Relaxed point defects in TaInIrLi (F-43m)

Each is one defect in a periodic cell, named by the atoms that it adds and removes. Nearby atoms may have rearranged, and its site needn't be the most stable one. Unless it was free, the lattice is the bulk crystal's, which may come from another functional.

One interstitial Ta atom (In13Ir13Li13Ta14, charge -2, atomic moments summing to 0.8 μB), loosely relaxed in r2SCAN:
53
Lattice="9.4761 -3.1587 0 0 -9.4761 -3.1587 -3.1587 0 -9.4761" pbc="T T T"
Li 5.133 -10.705 -11.326
Li 1.428 -7.898 -11.087
Ir 4.822 -7.989 -10.972
Ir -1.621 -7.843 -11.028
In 3.071 -3.183 -9.626
Ta -0.063 -9.483 -9.451
In 6.303 -6.332 -9.47
Ta 6.197 -3.159 -9.457
Ta 6.279 -9.497 -9.407
In 3.07 -9.316 -9.441
In -0.03 -6.276 -9.444
Ta 3.1 -6.307 -9.439
Ta -0.059 -3.171 -9.41
Ir 4.686 -4.837 -7.989
Ir 1.38 -1.468 -7.991
Ir 1.464 -7.894 -7.884
Li 4.765 -7.917 -7.887
Ir -1.63 -4.723 -7.865
Li -1.637 -1.584 -7.921
Ir 4.701 -10.948 -7.78
Li -1.587 -7.89 -7.837
Li 1.821 -4.523 -7.559
Ta 3.558 -2.442 -7.001
In -0.049 -9.524 -6.342
Ta 3.088 -9.503 -6.297
In 6.298 -9.456 -6.26
In 3.091 -6.528 -6.313
Ta -0.052 -6.285 -6.319
Ta 6.216 -6.285 -6.272
In -0.048 -3.124 -6.31
In 6.354 -3.142 -6.333
Ta 3.835 -4.063 -5.414
Li 1.812 -1.866 -4.939
Li 7.86 -7.894 -4.775
Ir 7.88 -11.052 -4.743
Li 4.664 -10.989 -4.691
Li 1.438 -7.941 -4.748
Ir 4.748 -7.907 -4.664
Ir 1.414 -4.757 -4.693
Ir 7.812 -4.79 -4.674
Li 5.202 -5.253 -4.187
In 3.022 -9.383 -3.193
In 0.016 -6.286 -3.228
Ta 3.113 -6.27 -3.197
Ta -0.018 -3.155 -3.166
Ta 6.219 -3.174 -3.2
Ta 6.289 -9.539 -3.119
In 6.453 -6.544 -2.97
In 3.077 -3.149 -2.938
Ir 4.734 -4.83 -1.603
Li 7.867 -4.754 -1.597
Li 1.482 -4.807 -1.525
Ir 1.497 -1.539 -1.539

One interstitial Ir atom (In13Ir14Li13Ta13, charge +1), loosely relaxed in r2SCAN:
53
Lattice="9.4761 -3.1587 0 0 -9.4761 -3.1587 -3.1587 0 -9.4761" pbc="T T T"
Li 4.745 -10.983 -11.089
Ir 4.786 -7.978 -10.963
Ir -1.656 -7.898 -10.999
Li 1.519 -7.925 -11.05
In 3.097 -3.118 -9.558
Ta -0.039 -9.453 -9.478
In 3.083 -9.48 -9.49
In -0.025 -6.333 -9.502
Ta 3.138 -6.312 -9.464
In 6.308 -6.312 -9.504
Ta 6.28 -9.501 -9.439
Ta -0.031 -3.12 -9.441
Li 4.685 -7.928 -7.958
Li 1.492 -4.809 -7.981
Ir 4.688 -4.719 -8.008
Li -1.604 -1.463 -7.976
Ir 1.474 -1.477 -7.997
Li -1.598 -7.899 -7.899
Ir 1.568 -7.848 -7.883
Ir -1.586 -4.74 -7.926
Ir 4.63 -10.968 -7.846
Ta 3.047 -3.087 -6.571
Ta 6.371 -6.363 -6.504
In -0.027 -3.11 -6.373
In 6.3 -9.48 -6.345
In -0.04 -9.436 -6.341
Ta 3.128 -9.405 -6.318
Ta -0.048 -6.289 -6.309
In 3.181 -6.275 -6.307
In 6.231 -3.201 -6.275
Ir 7.862 -11.009 -4.759
Li 1.509 -7.873 -4.768
Li 7.854 -7.865 -4.782
Ir 1.418 -4.692 -4.751
Li 1.57 -1.595 -4.761
Li 4.759 -10.966 -4.73
Ir 4.799 -7.877 -4.731
Ir 7.922 -4.778 -4.716
Ir 4.043 -4.145 -4.665
Li 5.557 -5.47 -4.609
Ta 9.409 -12.572 -3.16
Ta 6.307 -9.463 -3.173
In 3.099 -9.355 -3.189
In -0.008 -6.322 -3.161
Ta 3.173 -6.265 -3.211
Ta -0.037 -3.163 -3.169
Ta 6.265 -3.205 -3.213
In 6.439 -6.455 -2.914
In 2.953 -2.962 -2.806
Ir 4.712 -4.752 -1.611
Li 7.92 -4.684 -1.562
Li 1.512 -4.829 -1.523
Ir 1.45 -1.429 -1.482

One interstitial Ir atom (In13Ir14Li13Ta13, charge +3), loosely relaxed in r2SCAN:
53
Lattice="9.4761 -3.1587 0 0 -9.4761 -3.1587 -3.1587 0 -9.4761" pbc="T T T"
Li 4.774 -10.969 -11.084
Ir -1.595 -7.869 -11.079
Li 1.437 -7.912 -11.057
Ir 4.909 -8.031 -10.891
Ta -0.051 -9.433 -9.492
In 3.088 -9.439 -9.509
In -0.042 -6.282 -9.499
Ta -0.068 -3.119 -9.481
In 3.093 -3.114 -9.525
Ta 6.338 -9.503 -9.427
Ta 3.123 -6.285 -9.421
In 6.284 -6.249 -9.437
Li -1.589 -1.511 -7.952
Ir 1.44 -1.482 -7.994
Ir 4.63 -11.036 -7.91
Li -1.561 -7.883 -7.866
Ir 1.515 -7.881 -7.916
Li 4.741 -7.929 -7.949
Ir -1.606 -4.699 -7.876
Li 1.482 -4.721 -7.932
Ir 4.635 -4.655 -7.903
Ta 2.945 -2.956 -6.506
Ta 3.112 -9.458 -6.355
In 3.076 -6.392 -6.372
Ta 6.272 -6.274 -6.353
In 6.355 -3.103 -6.356
In 6.263 -9.465 -6.344
In -0.05 -9.445 -6.317
Ta -0.047 -6.269 -6.336
In -0.084 -3.087 -6.341
Ir 4.311 -4.364 -5.085
Li 4.668 -11.017 -4.754
Ir 7.84 -11.024 -4.768
Li 1.511 -7.886 -4.772
Li 7.851 -7.869 -4.803
Ir 1.52 -4.654 -4.81
Ir 4.781 -7.822 -4.722
Ir 7.851 -4.764 -4.665
Li 1.488 -1.526 -4.722
Li 5.593 -5.402 -4.037
Ta 9.417 -12.598 -3.188
Ta 6.275 -9.511 -3.194
In 3.091 -9.387 -3.246
In 0.008 -6.3 -3.219
Ta 3.143 -6.248 -3.213
Ta -0.015 -3.149 -3.156
Ta 6.263 -3.112 -3.177
In 3.055 -3.109 -3.059
In 6.513 -6.68 -2.815
Ir 4.766 -4.773 -1.618
Li 7.832 -4.696 -1.619
Ir 1.515 -1.534 -1.58
Li 1.492 -4.764 -1.538

One interstitial Ir atom (In13Ir14Li13Ta13, charge -1), loosely relaxed in r2SCAN:
53
Lattice="9.4761 -3.1587 0 0 -9.4761 -3.1587 -3.1587 0 -9.4761" pbc="T T T"
Ta 6.221 -12.552 -12.591
Li 4.718 -10.989 -11.059
Li 1.549 -7.93 -11.073
Ir -1.645 -7.897 -11
Ir 4.729 -7.931 -11.017
Ta -0.032 -9.462 -9.489
In 3.091 -9.481 -9.497
Ta 6.281 -9.502 -9.464
In 0.005 -6.344 -9.526
Ta 3.131 -6.309 -9.5
In 6.311 -6.345 -9.515
In 3.114 -3.126 -9.515
Ta -0.017 -3.139 -9.408
Li 4.678 -7.929 -7.97
Li 1.534 -4.819 -7.953
Ir 4.701 -4.771 -7.972
Li -1.617 -1.468 -7.967
Ir 1.501 -1.5 -7.964
Ir 4.688 -10.904 -7.88
Li -1.594 -7.879 -7.935
Ir 1.572 -7.871 -7.907
Ir -1.547 -4.768 -7.946
Ta 6.417 -6.426 -6.52
Ta 3.116 -3.164 -6.477
In -0.063 -9.435 -6.37
In 0.007 -3.132 -6.359
In 6.333 -9.487 -6.337
Ta 3.139 -9.383 -6.316
Ta -0.01 -6.306 -6.321
In 3.164 -6.287 -6.296
In 6.235 -3.198 -6.291
Li 5.409 -5.418 -4.899
Ir 4.788 -7.9 -4.759
Li 7.887 -7.904 -4.758
Ir 7.902 -4.79 -4.762
Li 1.583 -1.593 -4.773
Li 4.789 -10.998 -4.741
Ir 7.87 -10.998 -4.728
Li 1.493 -7.899 -4.738
Ir 1.429 -4.727 -4.737
Ir 4.037 -4.044 -4.407
Ta 6.306 -9.471 -3.169
In 3.121 -9.382 -3.176
Ta 3.2 -6.286 -3.236
Ta -0.069 -3.156 -3.16
Ta 6.271 -3.207 -3.236
In -0.008 -6.315 -3.139
In 6.369 -6.378 -3.036
In 2.819 -2.848 -2.714
Ir 4.701 -4.703 -1.587
Li 7.916 -4.677 -1.557
Li 1.552 -4.864 -1.549
Ir 1.353 -1.346 -1.415

One interstitial Ir atom (In13Ir14Li13Ta13, charge -3), loosely relaxed in r2SCAN:
53
Lattice="9.4761 -3.1587 0 0 -9.4761 -3.1587 -3.1587 0 -9.4761" pbc="T T T"
Ta 6.176 -12.573 -12.583
Li 1.491 -7.933 -11.116
Li 4.962 -10.768 -10.957
Ir 4.764 -7.958 -10.967
Ir -1.614 -7.871 -10.964
In 3.066 -3.174 -9.681
Ta -0.04 -9.476 -9.466
In 3.067 -9.464 -9.494
Ta 3.106 -6.354 -9.508
In 6.359 -6.372 -9.505
In 0.014 -6.315 -9.475
Ta 6.334 -9.439 -9.382
Ta -0.031 -3.145 -9.404
Ir 4.679 -4.88 -8.097
Ir 1.447 -1.489 -8.014
Li -1.594 -7.893 -7.896
Ir 1.562 -7.87 -7.87
Li 4.662 -7.893 -7.933
Li 1.565 -4.784 -7.852
Ir -1.536 -4.729 -7.876
Li -1.624 -1.516 -7.931
Ir 4.743 -10.808 -7.844
Ta 3.351 -2.952 -6.918
In -0.064 -9.481 -6.376
Ta 6.342 -6.382 -6.434
Ta 3.138 -9.391 -6.311
In 6.353 -9.444 -6.281
Ta -0.013 -6.306 -6.289
In 3.154 -6.236 -6.256
In 6.217 -3.202 -6.329
In 0.07 -3.142 -6.306
Li 1.468 -7.915 -4.761
Li 7.923 -7.897 -4.765
Ir 7.851 -4.786 -4.766
Ir 3.83 -3.881 -4.815
Li 1.772 -1.76 -4.793
Ir 7.865 -11.038 -4.741
Li 4.742 -10.921 -4.732
Ir 4.765 -7.901 -4.727
Li 5.279 -5.356 -4.585
Ir 1.335 -4.817 -4.59
Ta 6.197 -3.194 -3.285
In 3.057 -9.373 -3.184
Ta 3.121 -6.303 -3.214
Ta 6.325 -9.514 -3.139
In -0.049 -6.376 -3.108
Ta -0.051 -3.165 -3.149
In 6.427 -6.47 -3.028
In 2.95 -2.948 -2.731
Ir 4.682 -4.788 -1.687
Li 1.539 -4.858 -1.559
Li 7.914 -4.728 -1.589
Ir 1.382 -1.406 -1.454

One interstitial Ir atom (In13Ir14Li13Ta13, charge -2, atomic moments summing to 0.8 μB), loosely relaxed in r2SCAN:
53
Lattice="9.4761 -3.1587 0 0 -9.4761 -3.1587 -3.1587 0 -9.4761" pbc="T T T"
Ta 6.206 -12.547 -12.562
Li 1.582 -7.922 -11.087
Ir 4.687 -7.89 -11.059
Li 4.676 -10.992 -11.026
Ir -1.651 -7.91 -10.995
Ta -0.027 -9.468 -9.504
In 3.093 -9.469 -9.505
Ta 6.272 -9.492 -9.469
In 0.014 -6.364 -9.541
In 6.313 -6.368 -9.519
Ta 3.13 -6.305 -9.507
In 3.154 -3.125 -9.466
Ta 0.003 -3.142 -9.411
Li -1.57 -7.874 -7.96
Li 4.661 -7.913 -7.955
Ir -1.518 -4.792 -7.965
Li 1.559 -4.809 -7.96
Li -1.622 -1.473 -7.968
Ir 1.522 -1.51 -7.953
Ir 4.666 -10.884 -7.882
Ir 1.562 -7.883 -7.912
Ir 4.723 -4.816 -7.938
Ta 6.472 -6.473 -6.529
In -0.072 -9.436 -6.37
Ta 3.171 -3.227 -6.351
In 0.031 -3.145 -6.369
In 6.341 -9.508 -6.348
Ta 3.13 -9.384 -6.315
Ta -0.007 -6.305 -6.313
In 3.107 -6.311 -6.302
In 6.233 -3.178 -6.283
Li 5.255 -5.384 -5.216
Li 4.796 -11.038 -4.753
Ir 4.781 -7.916 -4.794
Ir 7.906 -4.793 -4.803
Li 1.564 -1.567 -4.808
Ir 7.892 -10.971 -4.707
Li 1.474 -7.912 -4.706
Li 7.895 -7.922 -4.728
Ir 1.434 -4.7 -4.712
Ir 4.142 -4.076 -4.221
Ta 6.302 -9.464 -3.177
In 3.137 -9.391 -3.174
Ta 3.225 -6.279 -3.241
Ta 6.307 -3.212 -3.228
Ta -0.099 -3.141 -3.165
In 0 -6.299 -3.112
In 6.297 -6.304 -3.136
In 2.747 -2.801 -2.754
Li 1.585 -4.852 -1.549
Ir 4.713 -4.682 -1.495
Li 7.911 -4.693 -1.53
Ir 1.323 -1.324 -1.383

One interstitial In atom (In14Ir13Li13Ta13, charge +1), loosely relaxed in r2SCAN:
53
Lattice="9.4761 -3.1587 0 0 -9.4761 -3.1587 -3.1587 0 -9.4761" pbc="T T T"
Ta 6.213 -12.547 -12.557
Li 4.69 -10.977 -11.053
Li 1.606 -7.935 -11.059
Ir 4.687 -7.893 -11.056
Ir -1.616 -7.89 -11.03
Ta -0.02 -9.477 -9.501
In 3.114 -9.466 -9.488
Ta 6.278 -9.494 -9.475
In 0.023 -6.353 -9.537
In 6.292 -6.362 -9.506
Ta 3.127 -6.302 -9.49
In 3.156 -3.135 -9.504
Ta -0.012 -3.129 -9.41
Li -1.539 -7.866 -7.974
Ir -1.519 -4.802 -7.97
Li 1.55 -4.792 -7.959
Li -1.617 -1.484 -7.961
Ir 1.56 -7.877 -7.91
Li 4.662 -7.902 -7.938
Ir 4.706 -4.793 -7.93
Ir 1.556 -1.557 -7.922
Ir 4.619 -10.968 -7.84
Ta 6.496 -6.491 -6.547
Ta 3.125 -3.148 -6.462
In 6.316 -9.505 -6.366
In -0.037 -9.449 -6.369
Ta 3.118 -9.369 -6.306
Ta -0.006 -6.304 -6.315
In 3.09 -6.304 -6.298
In 0.017 -3.162 -6.35
In 6.258 -3.144 -6.307
Li 5.28 -5.402 -5.283
Li 4.779 -11.036 -4.771
Ir 4.77 -7.923 -4.788
Ir 7.904 -4.766 -4.796
Li 1.554 -1.565 -4.813
Ir 7.887 -10.987 -4.748
Li 1.47 -7.93 -4.712
Li 7.878 -7.927 -4.736
Ir 1.483 -4.64 -4.657
In 4.161 -4.13 -4.186
Ta 6.306 -9.46 -3.186
In 3.17 -9.433 -3.164
Ta 3.151 -6.409 -3.167
Ta -0.132 -3.137 -3.156
Ta 6.426 -3.142 -3.168
In -0.012 -6.293 -3.136
In 6.283 -6.298 -3.127
In 2.706 -2.777 -2.779
Li 1.568 -4.825 -1.555
Li 7.918 -4.718 -1.511
Ir 4.656 -4.635 -1.516
Ir 1.331 -1.331 -1.366

One interstitial In atom (In14Ir13Li13Ta13, charge +3), loosely relaxed in r2SCAN:
53
Lattice="9.4761 -3.1587 0 0 -9.4761 -3.1587 -3.1587 0 -9.4761" pbc="T T T"
Ta 6.221 -12.557 -12.574
Li 4.703 -10.984 -11.07
Li 1.589 -7.951 -11.043
Ir -1.623 -7.879 -11.025
Ir 4.716 -7.917 -11.023
Ta -0.022 -9.466 -9.483
In 3.106 -9.471 -9.484
Ta 6.279 -9.497 -9.486
In 0.02 -6.326 -9.533
Ta 3.133 -6.301 -9.488
In 6.287 -6.333 -9.501
In 3.125 -3.136 -9.523
Ta -0.019 -3.141 -9.427
Li -1.566 -7.853 -7.965
Li 4.66 -7.921 -7.97
Ir -1.548 -4.783 -7.964
Li -1.609 -1.491 -7.954
Ir 4.629 -11.025 -7.863
Ir 1.569 -7.855 -7.908
Li 1.543 -4.803 -7.934
Ir 4.682 -4.754 -7.934
Ir 1.535 -1.544 -7.938
Ta 6.434 -6.484 -6.561
Ta 3.059 -3.086 -6.509
In 6.301 -9.499 -6.362
In -0.041 -9.424 -6.362
In -0.013 -3.146 -6.35
Ta 3.116 -9.371 -6.316
Ta -0.012 -6.308 -6.328
In 3.144 -6.308 -6.295
In 6.276 -3.171 -6.31
Li 5.511 -5.419 -5.028
Ir 4.765 -7.913 -4.758
Li 7.867 -7.909 -4.753
Ir 7.92 -4.762 -4.751
Li 1.54 -1.568 -4.785
Li 4.773 -11.006 -4.747
Ir 7.867 -10.998 -4.746
Li 1.474 -7.921 -4.731
Ir 1.508 -4.671 -4.703
In 4.096 -4.154 -4.319
Ta 6.301 -9.462 -3.178
In 3.141 -9.432 -3.161
In -0.023 -6.297 -3.154
Ta -0.093 -3.143 -3.158
Ta 6.398 -3.12 -3.153
Ta 3.105 -6.426 -3.138
In 6.346 -6.362 -3.052
In 2.781 -2.78 -2.77
Li 1.54 -4.81 -1.565
Ir 4.668 -4.651 -1.639
Li 7.925 -4.7 -1.545
Ir 1.342 -1.345 -1.398

One interstitial In atom (In14Ir13Li13Ta13, charge -1), loosely relaxed in r2SCAN:
53
Lattice="9.4761 -3.1587 0 0 -9.4761 -3.1587 -3.1587 0 -9.4761" pbc="T T T"
Ta 6.225 -12.546 -12.611
Li 4.786 -10.91 -11.051
Ir -1.646 -7.89 -11.015
Li 1.55 -7.921 -11.042
Ir 4.729 -7.92 -11.015
In 3.125 -3.113 -9.63
Ta -0.025 -9.483 -9.478
In 3.107 -9.49 -9.483
In -0.043 -6.387 -9.485
In 6.352 -6.353 -9.526
Ta 3.14 -6.335 -9.481
Ta 6.279 -9.479 -9.425
Ta 0.007 -3.152 -9.3
Li 1.488 -4.943 -7.967
Ir 4.732 -4.793 -8.02
Ir 1.493 -1.454 -7.994
Li -1.627 -1.445 -7.981
Li -1.626 -7.915 -7.899
Ir 1.567 -7.885 -7.89
Li 4.67 -7.908 -7.927
Ir -1.543 -4.765 -7.91
Ir 4.687 -10.873 -7.822
Ta 3.078 -3.132 -6.864
Ta 6.421 -6.412 -6.529
In -0.071 -9.459 -6.393
In 6.324 -9.464 -6.315
Ta 3.107 -9.384 -6.314
Ta -0.034 -6.311 -6.29
In 3.129 -6.277 -6.309
In 6.234 -3.152 -6.319
In 0.04 -3.138 -6.329
Li 5.376 -5.401 -4.914
Ir 7.884 -10.993 -4.764
Ir 4.774 -7.876 -4.769
Li 7.885 -7.871 -4.751
Ir 7.876 -4.786 -4.784
Li 4.756 -10.919 -4.733
Li 1.505 -7.861 -4.736
Ir 1.392 -4.716 -4.655
Li 1.756 -1.753 -4.748
In 3.923 -3.93 -4.611
Ta 6.306 -9.436 -3.168
In 3.107 -9.349 -3.194
Ta 3.22 -6.271 -3.18
Ta 6.26 -3.228 -3.195
Ta -0.066 -3.136 -3.158
In 6.364 -6.37 -3.052
In -0.028 -6.321 -3.13
In 2.924 -2.977 -2.543
Li 1.527 -4.887 -1.527
Ir 4.729 -4.805 -1.483
Li 7.933 -4.724 -1.536
Ir 1.371 -1.341 -1.465

One interstitial In atom (In14Ir13Li13Ta13, charge -3), loosely relaxed in r2SCAN:
53
Lattice="9.4761 -3.1587 0 0 -9.4761 -3.1587 -3.1587 0 -9.4761" pbc="T T T"
Ta 6.169 -12.556 -12.555
Li 1.513 -7.926 -11.061
Ir -1.648 -7.885 -10.976
Ir 4.743 -7.931 -10.983
Li 4.953 -10.745 -10.912
In 3.122 -3.079 -9.78
Ta -0.039 -9.496 -9.463
In 3.089 -9.495 -9.494
In -0.028 -6.389 -9.453
Ta 3.13 -6.356 -9.462
In 6.388 -6.381 -9.524
Ta 6.325 -9.436 -9.372
Ta 0.014 -3.155 -9.344
Ir 4.764 -4.93 -8.016
Li -1.612 -1.502 -7.973
Ir 1.417 -1.428 -8.016
Li -1.622 -7.932 -7.864
Ir 1.561 -7.91 -7.871
Li 4.641 -7.905 -7.905
Li 1.529 -4.869 -7.91
Ir -1.51 -4.749 -7.88
Ir 4.715 -10.836 -7.811
Ta 3.309 -3.019 -7.172
Ta 6.41 -6.433 -6.489
In -0.089 -9.49 -6.386
In 6.336 -9.451 -6.291
Ta 3.086 -9.399 -6.305
Ta -0.019 -6.306 -6.283
In 3.094 -6.291 -6.275
In 6.251 -3.161 -6.319
In 0.088 -3.14 -6.312
Ir 7.92 -10.971 -4.803
Ir 4.769 -7.884 -4.76
Li 5.326 -5.38 -4.84
Ir 7.847 -4.804 -4.784
In 3.8 -3.868 -4.826
Li 1.814 -1.803 -4.824
Li 4.701 -10.86 -4.727
Li 1.454 -7.886 -4.722
Li 7.901 -7.888 -4.729
Ir 1.338 -4.747 -4.556
In 3.056 -9.318 -3.199
Ta 3.21 -6.224 -3.179
Ta 6.171 -3.231 -3.248
Ta 6.314 -9.483 -3.135
In -0.047 -6.358 -3.1
Ta -0.078 -3.134 -3.137
In 6.361 -6.409 -3.036
In 2.963 -2.993 -2.617
Li 1.534 -4.881 -1.541
Ir 4.698 -4.816 -1.482
Li 7.922 -4.75 -1.54
Ir 1.377 -1.369 -1.473

One interstitial In atom (In14Ir13Li13Ta13, charge +2, atomic moments summing to 0.8 μB), loosely relaxed in r2SCAN:
53
Lattice="9.4761 -3.1587 0 0 -9.4761 -3.1587 -3.1587 0 -9.4761" pbc="T T T"
Ta 6.217 -12.552 -12.558
Li 4.691 -10.976 -11.055
Li 1.606 -7.938 -11.053
Ir 4.691 -7.89 -11.054
Ir -1.618 -7.882 -11.026
Ta -0.021 -9.473 -9.496
In 3.119 -9.465 -9.484
Ta 6.279 -9.49 -9.481
In 6.29 -6.355 -9.5
In 0.025 -6.342 -9.537
Ta 3.131 -6.302 -9.494
In 3.149 -3.131 -9.501
Ta -0.01 -3.133 -9.416
Li -1.545 -7.857 -7.975
Ir -1.523 -4.797 -7.964
Li 1.549 -4.792 -7.957
Li -1.614 -1.488 -7.955
Ir 1.559 -7.875 -7.912
Li 4.665 -7.899 -7.938
Ir 4.697 -4.78 -7.928
Ir 1.557 -1.554 -7.92
Ir 4.632 -10.997 -7.848
Ta 6.496 -6.491 -6.541
Ta 3.109 -3.132 -6.458
In 6.312 -9.501 -6.362
In -0.037 -9.445 -6.366
Ta 3.117 -9.374 -6.313
Ta -0.002 -6.31 -6.321
In 3.095 -6.314 -6.308
In 0.016 -3.159 -6.344
In 6.265 -3.151 -6.311
Li 5.274 -5.408 -5.286
Li 4.772 -11.031 -4.764
Ir 4.754 -7.924 -4.781
Ir 7.902 -4.764 -4.784
Li 1.551 -1.562 -4.813
Ir 7.883 -10.991 -4.744
Li 1.47 -7.934 -4.716
Li 7.883 -7.932 -4.737
Ir 1.517 -4.656 -4.671
In 4.162 -4.129 -4.185
Ta 6.304 -9.458 -3.182
In 3.16 -9.437 -3.155
Ta 3.126 -6.424 -3.154
Ta -0.126 -3.141 -3.159
Ta 6.434 -3.122 -3.15
In -0.015 -6.292 -3.139
In 6.289 -6.309 -3.134
In 2.712 -2.773 -2.781
Li 1.563 -4.818 -1.558
Ir 4.67 -4.637 -1.554
Li 7.92 -4.718 -1.518
Ir 1.331 -1.332 -1.369

Li in place of one Ir atom (In13Ir12Li14Ta13, charge -2, atomic moments summing to 2.8 μB), loosely relaxed in r2SCAN:
52
Lattice="9.4761 -3.1587 0 0 -9.4761 -3.1587 -3.1587 0 -9.4761" pbc="T T T"
Li 4.726 -11.053 -11.061
Li -1.571 -7.893 -11.076
Li 1.602 -7.925 -11.077
Ir 4.714 -7.88 -11.075
In -0.091 -6.414 -9.567
In 3.16 -9.475 -9.466
Ta 3.158 -6.321 -9.472
In 6.32 -6.32 -9.483
Ta 0.009 -3.161 -9.482
In 3.18 -3.164 -9.478
Ta 0.069 -9.531 -9.435
Ta 6.255 -9.415 -9.433
Ir 4.721 -11.089 -7.891
Li -1.568 -7.894 -7.872
Ir 1.603 -7.854 -7.875
Li 4.725 -7.886 -7.889
Li 1.546 -4.777 -7.941
Ir -1.548 -4.701 -7.878
Ir 4.742 -4.742 -7.872
Li -1.584 -1.608 -7.905
Ir 1.608 -1.578 -7.926
In 6.428 -3.058 -6.409
In 0.008 -9.484 -6.333
Ta 3.166 -9.486 -6.316
In 6.313 -9.473 -6.343
Ta 0.009 -6.3 -6.319
In 3.168 -6.305 -6.298
Ta 6.323 -6.32 -6.314
Ta 3.164 -3.167 -6.331
In 0.009 -3.135 -6.321
Ir 7.89 -11.026 -4.753
Li 1.582 -7.896 -4.763
Ir 1.553 -4.706 -4.754
Li 4.811 -4.675 -4.805
Li 4.714 -11.036 -4.706
Ir 4.748 -7.928 -4.742
Li 7.929 -7.941 -4.721
Ir 7.859 -4.76 -4.713
Li 1.602 -1.612 -4.726
Ta 6.324 -9.483 -3.176
In 6.301 -6.328 -3.164
Ta 3.248 -6.243 -3.23
Ta -0.006 -3.164 -3.177
In 3.175 -3.179 -3.163
Ta 6.318 -3.155 -3.157
In 3.054 -9.398 -3.075
In 0.094 -6.401 -3.066
Li 7.886 -4.786 -1.618
Li 1.574 -4.718 -1.599
Ir 1.599 -1.603 -1.611
Ir 4.755 -4.73 -1.549
Ta 9.406 -3.224 -0.077

Li in place of one Ir atom (In13Ir12Li14Ta13, charge -4, atomic moments summing to 2.9 μB), relaxed in r2SCAN:
52
Lattice="9.4761 -3.1587 0 0 -9.4761 -3.1587 -3.1587 0 -9.4761" pbc="T T T"
Li 4.715 -11.049 -11.052
Li -1.574 -7.894 -11.072
Li 1.617 -7.931 -11.084
Ir 4.717 -7.871 -11.085
In -0.096 -6.421 -9.584
Ta 0.039 -9.507 -9.465
In 3.155 -9.479 -9.478
Ta 6.282 -9.435 -9.463
Ta 3.157 -6.316 -9.467
In 6.314 -6.32 -9.477
Ta 0.015 -3.159 -9.48
In 3.201 -3.158 -9.477
Ir 4.707 -11.093 -7.89
Li -1.562 -7.896 -7.871
Li 4.726 -7.9 -7.896
Ir 1.618 -7.849 -7.873
Li 1.545 -4.778 -7.941
Ir 4.728 -4.755 -7.851
Ir -1.539 -4.699 -7.876
Li -1.576 -1.62 -7.906
Ir 1.596 -1.586 -7.943
In 6.311 -9.472 -6.369
In 6.435 -3.051 -6.424
In 0.014 -9.482 -6.328
Ta 3.168 -9.494 -6.307
Ta 0.006 -6.296 -6.324
In 3.168 -6.309 -6.274
Ta 6.321 -6.319 -6.307
Ta 3.166 -3.169 -6.323
In 0.012 -3.125 -6.319
Ir 7.871 -11.01 -4.782
Li 1.577 -7.901 -4.77
Ir 4.766 -7.945 -4.757
Ir 1.541 -4.698 -4.751
Li 4.795 -4.687 -4.79
Li 4.717 -11.034 -4.701
Li 7.927 -7.944 -4.724
Ir 7.861 -4.758 -4.708
Li 1.597 -1.597 -4.731
Ta 6.329 -9.48 -3.186
Ta 3.211 -6.272 -3.177
In 6.29 -6.323 -3.165
Ta -0.009 -3.164 -3.178
In 3.178 -3.192 -3.162
Ta 6.319 -3.158 -3.162
In 3.046 -9.38 -3.076
In 0.097 -6.42 -3.068
Li 7.905 -4.766 -1.609
Li 1.561 -4.704 -1.597
Ir 1.605 -1.617 -1.615
Ir 4.772 -4.711 -1.538
Ta 9.44 -3.205 -0.031

Li in place of one Ir atom (In13Ir12Li14Ta13, charge -1, atomic moments summing to 2.2 μB), loosely relaxed in r2SCAN:
52
Lattice="9.4761 -3.1587 0 0 -9.4761 -3.1587 -3.1587 0 -9.4761" pbc="T T T"
Li 4.72 -11.05 -11.069
Li -1.566 -7.907 -11.063
Li 1.598 -7.924 -11.064
Ir 4.72 -7.877 -11.083
In -0.094 -6.401 -9.565
In 3.173 -9.477 -9.468
Ta 3.156 -6.324 -9.479
In 6.321 -6.327 -9.487
Ta 0.011 -3.16 -9.484
In 3.173 -3.159 -9.478
Ta 0.087 -9.561 -9.393
Ta 6.259 -9.401 -9.411
Ir 4.725 -11.087 -7.883
Li -1.572 -7.899 -7.879
Ir 1.592 -7.868 -7.878
Li 4.716 -7.879 -7.88
Li 1.548 -4.781 -7.943
Ir 4.741 -4.753 -7.88
Ir -1.559 -4.706 -7.881
Li -1.577 -1.603 -7.909
Ir 1.6 -1.572 -7.919
In 6.404 -3.047 -6.416
In 0.004 -9.478 -6.319
Ta 3.167 -9.487 -6.318
In 6.311 -9.472 -6.334
Ta 0.008 -6.302 -6.322
In 3.159 -6.305 -6.306
Ta 6.329 -6.317 -6.319
Ta 3.163 -3.168 -6.331
In 0.012 -3.147 -6.326
Ir 7.889 -11.017 -4.751
Li 1.583 -7.898 -4.76
Li 4.813 -4.666 -4.812
Li 4.714 -11.037 -4.708
Ir 4.741 -7.911 -4.743
Li 7.931 -7.936 -4.722
Ir 1.552 -4.722 -4.749
Ir 7.871 -4.731 -4.742
Li 1.622 -1.627 -4.714
Ta 6.323 -9.475 -3.175
In 6.313 -6.32 -3.175
Ta 3.262 -6.249 -3.231
Ta -0.006 -3.153 -3.176
In 3.176 -3.185 -3.165
In 3.05 -9.403 -3.084
In 0.088 -6.397 -3.071
Ta 6.319 -3.153 -3.15
Li 7.878 -4.782 -1.614
Li 1.574 -4.715 -1.606
Ir 4.758 -4.731 -1.561
Ir 1.601 -1.61 -1.61
Ta 9.402 -3.245 -0.082
